Relaxed surfaces of Zr2Cu2As3 (R-3m)

Miller indices refer to the conventional cell with roughly a = 3.9 Å, c = 28.6 Å. A slab's termination, or an adsorbate's site, needn't be the most stable one. Unless it was free, the lattice is the bulk crystal's, which may come from another functional.

A (0001) slab (3 As, 2 Cu and 2 Zr atoms), relaxed in RPBE:
7
Lattice="3.9619 0 0 -1.981 3.4311 0 0 0 22.8986" pbc="T T F"
As 1.981 1.144 8.028
Cu 0 0 8.258
Zr 0 2.287 9.919
As 0 0 11.449
Zr 1.981 1.144 12.979
Cu 0 0 14.641
As 0 2.287 14.871

A (0001) slab with OH added as an adsorbate (9 As, 6 Cu, 1 H, 1 O and 6 Zr atoms), relaxed in RPBE with the first 12 atoms held:
23
Lattice="0 6.8622 0 -5.9429 3.4311 0 0 0 22.8986" pbc="T T F"
As -1.981 1.144 6.778
As -3.962 4.575 6.778
As 0 4.575 6.778
Cu 0 0 7.008
Cu -1.981 3.431 7.008
Cu -3.962 6.862 7.008
Zr -3.962 2.287 8.669
Zr 0 2.287 8.669
Zr -1.981 5.719 8.669
As 0 0 10.199
As -1.981 3.431 10.199
As -3.962 6.862 10.199
Zr -1.937 1.118 11.758
Zr -4.012 4.544 11.756
Zr -5.941 8.061 11.755
As -0.002 2.211 13.486
Cu -1.976 3.436 13.494
As -1.917 5.757 13.477
Cu -3.964 6.855 13.494
As -4.012 9.178 13.459
Cu -5.937 10.288 14.427
O -5.787 10.14 16.264
H -0.583 7.156 16.712

A (0001) slab with OH added as an adsorbate (9 As, 6 Cu, 1 H, 1 O and 6 Zr atoms), relaxed in RPBE with the first 12 atoms held:
23
Lattice="0 6.8622 0 -5.9429 3.4311 0 0 0 22.8986" pbc="T T F"
As -1.981 1.144 6.778
As -3.962 4.575 6.778
As 0 4.575 6.778
Cu 0 0 7.008
Cu -1.981 3.431 7.008
Cu -3.962 6.862 7.008
Zr -3.962 2.287 8.669
Zr 0 2.287 8.669
Zr -1.981 5.719 8.669
As 0 0 10.199
As -1.981 3.431 10.199
As -3.962 6.862 10.199
Zr -1.883 1.096 11.738
Zr -4.008 4.562 11.714
Zr -0.027 4.619 11.703
Cu -1.992 3.419 13.34
Cu -3.955 6.878 13.301
As -3.989 9.161 13.443
As -2.004 5.696 13.6
As -5.93 5.757 13.612
Cu -0.063 0.041 13.775
O -4.616 2.731 15.314
H -4.958 8.756 15.683

A (0001) slab (9 As, 6 Cu and 6 Zr atoms), relaxed in RPBE with the first 12 atoms held:
21
Lattice="0 6.8622 0 -5.9429 3.4311 0 0 0 22.8986" pbc="T T F"
As -1.981 1.144 6.778
As -3.962 4.575 6.778
As 0 4.575 6.778
Cu 0 0 7.008
Cu -1.981 3.431 7.008
Cu -3.962 6.862 7.008
Zr -3.962 2.287 8.669
Zr 0 2.287 8.669
Zr -1.981 5.719 8.669
As 0 0 10.199
As -1.981 3.431 10.199
As -3.962 6.862 10.199
Zr -1.979 1.142 11.728
Zr -3.964 4.574 11.729
Zr 0 4.577 11.729
Cu -0.001 0 13.387
Cu -1.981 3.431 13.369
Cu -3.962 6.863 13.369
As -3.961 2.287 13.637
As 0 2.29 13.638
As -1.983 5.718 13.641
